Relaxed structures: La2Si2O7

In La2Si2O7, one O atom in 28 (site 11 of 14) was replaced by N, F or Cl. All runs used one cell of 44 atoms, in which the atoms and the lattice relaxed.

La2Si2O7 (P1), relaxed in r2SCAN:
44
Lattice="-0.1063 3.8757 -6.2499 6.512 -3.0803 -6.2834 -6.9178 -6.9437 -0.0067" pbc="T T T"
O 1.276 -3.925 -11.949
O 3.356 -1.488 -11.882
Si 3.533 -2.033 -10.324
O -0.754 -5.59 -10.21
O 2.131 -2.225 -9.558
La 1.685 -4.629 -9.476
La 0.098 -1.019 -9.532
Si -1.694 -4.506 -9.439
O 4.473 -1.105 -9.434
O -0.599 -3.492 -8.747
O -2.795 -5.231 -8.518
O 1.23 -6.504 -7.915
O 1.379 0.446 -7.895
O -4.956 -3.779 -7.176
O 1.812 -3.785 -7.189
La 3.647 -0.475 -7.204
O -0.856 -7.709 -7.089
O -0.707 -0.759 -7.069
Si 0.396 -6.793 -6.512
Si 0.546 0.157 -6.492
La -0.269 -3.087 -6.288
O -2.708 -2.771 -6.22
O 4.06 -2.777 -6.234
Si 2.848 -3.811 -5.958
Si -3.92 -3.804 -5.945
O -0.122 -5.51 -5.676
O 1.532 -0.851 -5.679
O 0.028 1.439 -5.656
O -3.306 -5.357 -5.619
O -4.827 -3.517 -4.619
O 1.941 -3.523 -4.633
O -2.499 -7.431 -4.271
O -2.35 -0.482 -4.251
Si -3.129 -5.902 -4.061
O -0.498 -2.516 -3.94
O -4.53 -6.095 -3.295
La -6.564 -4.888 -3.268
O -2.188 -4.975 -3.17
La 1.941 -1.555 -3.206
Si -1.438 -1.431 -3.169
O -0.343 -0.418 -2.477
O -2.539 -2.156 -2.248
La -3.015 -4.344 -0.941
La -0.013 -0.013 -0.018

La2Si2O7 (P1), relaxed in PBEsol:
44
Lattice="-0.1115 3.8608 -6.2302 6.4767 -3.0616 -6.2533 -6.8755 -6.8999 -0.0025" pbc="T T T"
O 1.256 -3.914 -11.898
O 3.339 -1.488 -11.857
Si 3.504 -2.017 -10.285
O -0.732 -5.564 -10.15
O 2.096 -2.209 -9.517
La 0.091 -0.999 -9.491
La 1.67 -4.597 -9.433
Si -1.689 -4.477 -9.382
O 4.446 -1.085 -9.387
O -0.588 -3.455 -8.696
O -2.803 -5.207 -8.468
O 1.238 -6.46 -7.886
O 1.382 0.451 -7.873
O -4.935 -3.734 -7.163
O 1.797 -3.746 -7.174
La 3.617 -0.477 -7.183
O -0.866 -7.647 -7.065
O -0.722 -0.736 -7.052
Si 0.395 -6.736 -6.477
Si 0.538 0.175 -6.465
La -0.243 -3.032 -6.252
O -2.669 -2.738 -6.207
O 4.063 -2.749 -6.218
Si -3.889 -3.773 -5.931
Si 2.843 -3.784 -5.942
O 1.511 -0.863 -5.655
O -0.116 -5.446 -5.637
O -3.281 -5.337 -5.617
O 0.028 1.465 -5.624
O -4.799 -3.491 -4.596
O 1.933 -3.503 -4.607
O -2.492 -7.404 -4.254
O -2.348 -0.493 -4.241
Si -3.116 -5.866 -4.045
O -0.476 -2.514 -3.907
O -4.525 -6.058 -3.276
La -6.529 -4.849 -3.251
La 1.925 -1.547 -3.19
O -2.175 -4.935 -3.147
Si -1.433 -1.427 -3.139
O -0.333 -0.405 -2.453
O -2.547 -2.157 -2.225
La -3.004 -4.327 -0.943
La -6.864 -6.881 -0.011

La2Si2O7 (P1), relaxed in HSEsol:
44
Lattice="-0.1095 3.8433 -6.2033 6.4522 -3.0514 -6.2303 -6.8523 -6.8766 -0.0056" pbc="T T T"
O 1.253 -3.896 -11.858
O 3.323 -1.479 -11.797
Si 3.491 -2.012 -10.242
O -0.735 -5.538 -10.114
O 2.093 -2.206 -9.487
La 0.089 -1.001 -9.455
La 1.665 -4.584 -9.4
Si -1.681 -4.46 -9.352
O 4.424 -1.09 -9.351
O -0.591 -3.448 -8.669
O -2.78 -5.186 -8.443
O 1.227 -6.442 -7.855
O 1.372 0.444 -7.839
O -4.91 -3.733 -7.132
O 1.797 -3.742 -7.143
La 3.609 -0.471 -7.147
O -0.853 -7.629 -7.039
O -0.708 -0.743 -7.022
Si 0.392 -6.72 -6.46
Si 0.538 0.166 -6.443
La -0.248 -3.035 -6.229
O -2.671 -2.737 -6.173
O 4.036 -2.746 -6.184
Si -3.879 -3.765 -5.907
Si 2.828 -3.774 -5.917
O -0.117 -5.442 -5.627
O -3.275 -5.313 -5.583
O 1.508 -0.854 -5.638
O 0.029 1.444 -5.61
O -4.79 -3.484 -4.59
O 1.917 -3.493 -4.6
O -2.481 -7.369 -4.23
O -2.336 -0.484 -4.214
Si -3.107 -5.846 -4.028
O -0.48 -2.495 -3.895
O -4.504 -6.04 -3.273
La -6.509 -4.835 -3.241
La 1.92 -1.542 -3.18
O -2.174 -4.924 -3.137
Si -1.426 -1.418 -3.132
O -0.336 -0.406 -2.449
O -2.525 -2.143 -2.223
La -2.989 -4.305 -0.933
La -6.845 -6.869 -0.015

N substituting for O (site 11 of 14) in La2Si2O7 (P1), 1 in 28, spin-polarized, relaxed in r2SCAN:
44
Lattice="-0.0995 3.8588 -6.2536 6.523 -3.0872 -6.3067 -6.9601 -6.9697 -0.0332" pbc="T T T"
O 1.304 -3.985 -12.011
O 3.333 -1.509 -11.962
Si 3.474 -2.068 -10.406
O -0.778 -5.636 -10.266
O 2.041 -2.309 -9.715
La 1.663 -4.67 -9.524
Si -1.716 -4.557 -9.483
La 0.093 -1.043 -9.541
N 4.465 -1.114 -9.421
O -0.63 -3.556 -8.765
O -2.83 -5.29 -8.58
O 1.22 -6.522 -7.949
O 1.386 0.406 -7.908
O -4.987 -3.837 -7.207
O 1.799 -3.749 -7.236
O -0.853 -7.754 -7.105
O -0.698 -0.797 -7.07
La 3.685 -0.453 -7.128
Si 0.399 -6.833 -6.541
Si 0.553 0.129 -6.499
La -0.301 -3.137 -6.313
O -2.739 -2.798 -6.255
O 4.063 -2.785 -6.249
Si -3.953 -3.828 -5.973
Si 2.832 -3.805 -6.004
O -0.121 -5.549 -5.703
O 1.548 -0.848 -5.662
O 0.037 1.422 -5.678
O -3.314 -5.365 -5.626
O 1.942 -3.537 -4.661
O -4.862 -3.548 -4.648
O -2.511 -7.451 -4.311
O -2.377 -0.499 -4.278
Si -3.14 -5.925 -4.072
O -0.506 -2.517 -3.959
O -4.537 -6.137 -3.305
La -6.565 -4.914 -3.29
O -2.198 -4.999 -3.183
La 1.94 -1.572 -3.215
Si -1.458 -1.436 -3.194
O -0.378 -0.406 -2.496
O -2.558 -2.168 -2.275
La -3.029 -4.354 -0.959
La -0.023 -0.034 -0.023

N substituting for O (site 11 of 14) in La2Si2O7 (P1), 1 in 28, spin-polarized, relaxed in PBEsol:
44
Lattice="-0.1042 3.8455 -6.2407 6.4877 -3.0597 -6.2779 -6.9172 -6.9185 -0.0223" pbc="T T T"
O 1.275 -3.963 -11.965
O 3.315 -1.504 -11.944
Si 3.447 -2.031 -10.366
O -0.749 -5.595 -10.207
O 2.004 -2.279 -9.679
La 1.651 -4.623 -9.48
La 0.08 -1.014 -9.507
Si -1.708 -4.519 -9.427
N 4.437 -1.079 -9.377
O -0.621 -3.507 -8.71
O -2.834 -5.27 -8.537
O 1.228 -6.463 -7.917
O 1.387 0.417 -7.89
O -4.954 -3.781 -7.197
O 1.792 -3.696 -7.221
O -0.867 -7.672 -7.079
O -0.722 -0.759 -7.063
La 3.65 -0.465 -7.116
Si 0.395 -6.759 -6.504
Si 0.541 0.155 -6.478
La -0.262 -3.059 -6.274
O -2.692 -2.758 -6.237
O 4.075 -2.755 -6.232
Si -3.915 -3.789 -5.957
Si 2.835 -3.773 -5.987
O -0.113 -5.465 -5.661
O -3.287 -5.34 -5.624
O 1.511 -0.868 -5.645
O 0.042 1.457 -5.649
O -4.829 -3.514 -4.625
O 1.941 -3.51 -4.634
O -2.506 -7.418 -4.286
O -2.374 -0.502 -4.266
Si -3.131 -5.883 -4.055
O -0.482 -2.507 -3.92
O -4.536 -6.095 -3.29
La -6.539 -4.866 -3.269
O -2.19 -4.952 -3.157
La 1.923 -1.561 -3.2
Si -1.455 -1.423 -3.162
O -0.368 -0.383 -2.471
O -2.567 -2.162 -2.252
La -3.021 -4.334 -0.957
La -6.901 -6.911 -0.034

N substituting for O (site 11 of 14) in La2Si2O7 (P1), 1 in 28, spin-polarized, relaxed in HSE06:
44
Lattice="-0.0972 3.856 -6.251 6.5019 -3.0786 -6.3024 -6.9604 -6.982 -0.0413" pbc="T T T"
O 1.31 -3.969 -12.015
O 3.324 -1.498 -11.943
Si 3.447 -2.066 -10.39
O -0.797 -5.645 -10.278
O 2.01 -2.311 -9.716
La 1.645 -4.669 -9.522
Si -1.728 -4.569 -9.486
La 0.078 -1.036 -9.544
N 4.44 -1.125 -9.394
O -0.638 -3.58 -8.764
O -2.845 -5.303 -8.593
O 1.202 -6.53 -7.963
O 1.378 0.401 -7.917
O -4.991 -3.852 -7.209
O 1.783 -3.76 -7.234
O -0.856 -7.765 -7.107
O -0.689 -0.807 -7.069
La 3.681 -0.434 -7.108
Si 0.39 -6.834 -6.549
Si 0.557 0.128 -6.502
La -0.313 -3.148 -6.323
O -2.746 -2.802 -6.263
O 4.041 -2.778 -6.254
Si -3.959 -3.83 -5.976
Si 2.814 -3.796 -6.001
O -0.133 -5.55 -5.714
O 1.564 -0.833 -5.669
O 0.039 1.42 -5.681
O -3.313 -5.362 -5.617
O -4.87 -3.548 -4.656
O 1.919 -3.526 -4.664
O -2.525 -7.453 -4.308
O -2.384 -0.503 -4.265
Si -3.157 -5.931 -4.066
O -0.517 -2.524 -3.972
O -4.563 -6.153 -3.327
La -6.566 -4.916 -3.299
O -2.217 -5.022 -3.159
La 1.93 -1.57 -3.213
Si -1.461 -1.446 -3.195
O -0.375 -0.429 -2.492
O -2.561 -2.182 -2.285
La -3.023 -4.345 -0.946
La -0.027 -0.042 -0.031

N substituting for O (site 11 of 14) in La2Si2O7 (P1), 1 in 28, spin-polarized, relaxed in HSEsol:
44
Lattice="-0.102 3.827 -6.2076 6.4636 -3.0583 -6.2548 -6.8946 -6.9035 -0.0313" pbc="T T T"
O 1.276 -3.961 -11.921
O 3.301 -1.501 -11.881
Si 3.43 -2.048 -10.328
O -0.759 -5.585 -10.169
O 2 -2.291 -9.652
La 0.084 -1.025 -9.466
La 1.644 -4.625 -9.448
Si -1.701 -4.513 -9.395
N 4.413 -1.099 -9.341
O -0.621 -3.512 -8.687
O -2.815 -5.245 -8.505
O 1.218 -6.462 -7.889
O 1.38 0.404 -7.851
O -4.939 -3.79 -7.161
O 1.787 -3.704 -7.192
O -0.852 -7.672 -7.059
La 3.646 -0.449 -7.065
O -0.7 -0.778 -7.025
Si 0.394 -6.76 -6.49
Si 0.546 0.139 -6.45
La -0.275 -3.082 -6.254
O -2.7 -2.763 -6.206
O 4.041 -2.754 -6.199
Si 2.814 -3.769 -5.964
Si -3.91 -3.788 -5.933
O -0.116 -5.48 -5.655
O -3.281 -5.32 -5.588
O 1.524 -0.853 -5.622
O 0.041 1.427 -5.629
O -4.823 -3.516 -4.617
O 1.918 -3.508 -4.63
O -2.492 -7.39 -4.272
O -2.364 -0.5 -4.241
Si -3.118 -5.871 -4.039
O -0.488 -2.497 -3.914
O -4.51 -6.085 -3.283
La -6.509 -4.862 -3.262
La 1.919 -1.56 -3.188
Si -1.445 -1.422 -3.157
O -2.184 -4.951 -3.148
O -0.369 -0.395 -2.467
O -2.544 -2.155 -2.252
La -3.003 -4.316 -0.95
La 0.001 -0.01 -0.014

F substituting for O (site 11 of 14) in La2Si2O7 (P1), 1 in 28, spin-polarized, relaxed in PBEsol (doubtful):
44
Lattice="-0.0825 3.8078 -6.1673 6.5576 -3.1741 -6.3169 -6.8936 -6.9242 -0.0439" pbc="T T T"
O 1.32 -4.105 -11.906
O 3.424 -1.611 -11.942
Si 3.523 -2.24 -10.447
O -0.67 -5.741 -10.177
F 4.492 -1.234 -9.578
La 1.682 -4.747 -9.46
O 2.228 -2.354 -9.543
La 0.181 -1.117 -9.46
Si -1.638 -4.674 -9.403
O -0.57 -3.648 -8.688
O -2.775 -5.434 -8.535
O 1.315 -6.588 -7.946
O 1.436 0.349 -7.829
O -0.861 -7.718 -7.156
O 1.841 -3.811 -7.233
O -4.897 -3.876 -7.143
O -0.702 -0.8 -6.989
La 3.656 -0.52 -7.023
Si 0.438 -6.866 -6.556
Si 0.567 0.099 -6.425
La -0.216 -3.154 -6.26
O 4.121 -2.818 -6.274
O -2.646 -2.821 -6.201
Si 2.886 -3.835 -6.011
Si -3.864 -3.85 -5.908
O -0.031 -5.576 -5.695
O -3.235 -5.41 -5.609
O 1.584 -0.89 -5.596
O 0.076 1.397 -5.586
O -4.761 -3.559 -4.566
O 2.021 -3.582 -4.642
O -2.466 -7.508 -4.324
O -2.297 -0.511 -4.294
Si -3.042 -5.96 -4.053
O -0.415 -2.525 -3.892
La -6.422 -4.928 -3.267
O -4.429 -6.125 -3.246
O -2.087 -5.019 -3.187
La 1.936 -1.604 -3.185
Si -1.417 -1.465 -3.157
O -0.381 -0.389 -2.46
O -2.575 -2.189 -2.298
La -3.009 -4.393 -1.035
La -6.856 -6.882 -0.07

Cl substituting for O (site 11 of 14) in La2Si2O7 (P1), 1 in 28, spin-polarized, relaxed in r2SCAN:
44
Lattice="-0.0722 3.7707 -6.1692 6.6019 -3.2651 -6.4048 -7.0218 -7.0667 -0.16" pbc="T T T"
O 1.519 -4.262 -12.07
Si 3.404 -2.461 -10.714
O -0.712 -5.8 -10.348
O 2.117 -2.637 -9.827
Cl 4.373 -0.937 -9.694
La 1.616 -4.983 -9.634
Si -1.662 -4.765 -9.549
La 0.221 -1.299 -9.483
O -0.612 -3.74 -8.821
O -2.781 -5.452 -8.613
O 1.278 -6.814 -8.093
O 1.501 0.164 -7.886
O 1.705 -3.868 -7.377
O -0.801 -8.066 -7.188
O -5.075 -4.112 -7.24
O -0.544 -1.111 -7.044
La 3.835 -0.51 -6.863
Si 0.471 -7.141 -6.673
Si 0.649 -0.106 -6.471
La -0.444 -3.51 -6.369
O -2.828 -2.937 -6.361
O 4.003 -2.931 -6.344
Si 2.739 -3.925 -6.155
La -0.206 3.566 -6.115
O 3.347 -5.54 -6.008
Si -4.025 -3.977 -6.037
O -0.073 -5.862 -5.824
O -3.285 -5.468 -5.67
O 0.032 1.158 -5.697
O 1.762 -0.878 -5.563
O 1.871 -3.709 -4.79
O -4.893 -3.71 -4.686
O -2.475 -7.567 -4.47
O -2.314 -0.55 -4.421
Si -3.071 -6.046 -4.13
O -0.504 -2.63 -4.046
La -6.467 -5.128 -3.375
O -4.415 -6.284 -3.297
O -2.093 -5.105 -3.298
Si -1.451 -1.541 -3.292
La 1.95 -1.667 -3.197
O -0.399 -0.53 -2.546
O -2.616 -2.243 -2.428
La -3.021 -4.44 -1.113

Cl substituting for O (site 11 of 14) in La2Si2O7 (P1), 1 in 28, spin-polarized, relaxed in PBEsol:
44
Lattice="-0.082 3.7709 -6.1558 6.5597 -3.2234 -6.3543 -6.9769 -7.0148 -0.1394" pbc="T T T"
O 1.481 -4.208 -11.987
Si 3.369 -2.413 -10.66
O -0.701 -5.767 -10.271
O 2.083 -2.581 -9.754
Cl 4.346 -0.876 -9.663
La 1.602 -4.915 -9.562
Si -1.664 -4.717 -9.481
La 0.205 -1.239 -9.437
O -0.606 -3.684 -8.759
O -2.8 -5.4 -8.552
O 1.269 -6.738 -8.032
O 1.477 0.211 -7.852
O 1.695 -3.808 -7.338
O -5.051 -4.05 -7.213
O -0.825 -7.971 -7.123
O -0.585 -1.042 -7.007
La 3.782 -0.501 -6.861
Si 0.458 -7.051 -6.603
Si 0.625 -0.047 -6.428
La -0.41 -3.418 -6.317
O -2.79 -2.895 -6.314
O 4.015 -2.897 -6.312
Si 2.741 -3.886 -6.117
La -0.175 3.623 -6.119
O 3.326 -5.515 -5.989
Si -3.998 -3.935 -6.001
O -0.071 -5.76 -5.753
O -3.27 -5.439 -5.649
O 0.036 1.232 -5.632
O 1.729 -0.862 -5.531
O 1.87 -3.667 -4.744
O -4.884 -3.679 -4.648
O -2.469 -7.534 -4.438
O -2.305 -0.551 -4.414
Si -3.057 -6.004 -4.099
O -0.472 -2.606 -3.996
La -6.435 -5.08 -3.319
O -2.077 -5.052 -3.266
Si -1.447 -1.518 -3.257
O -4.403 -6.227 -3.245
La 1.94 -1.648 -3.182
O -0.396 -0.485 -2.516
O -2.623 -2.229 -2.404
La -3.022 -4.433 -1.109
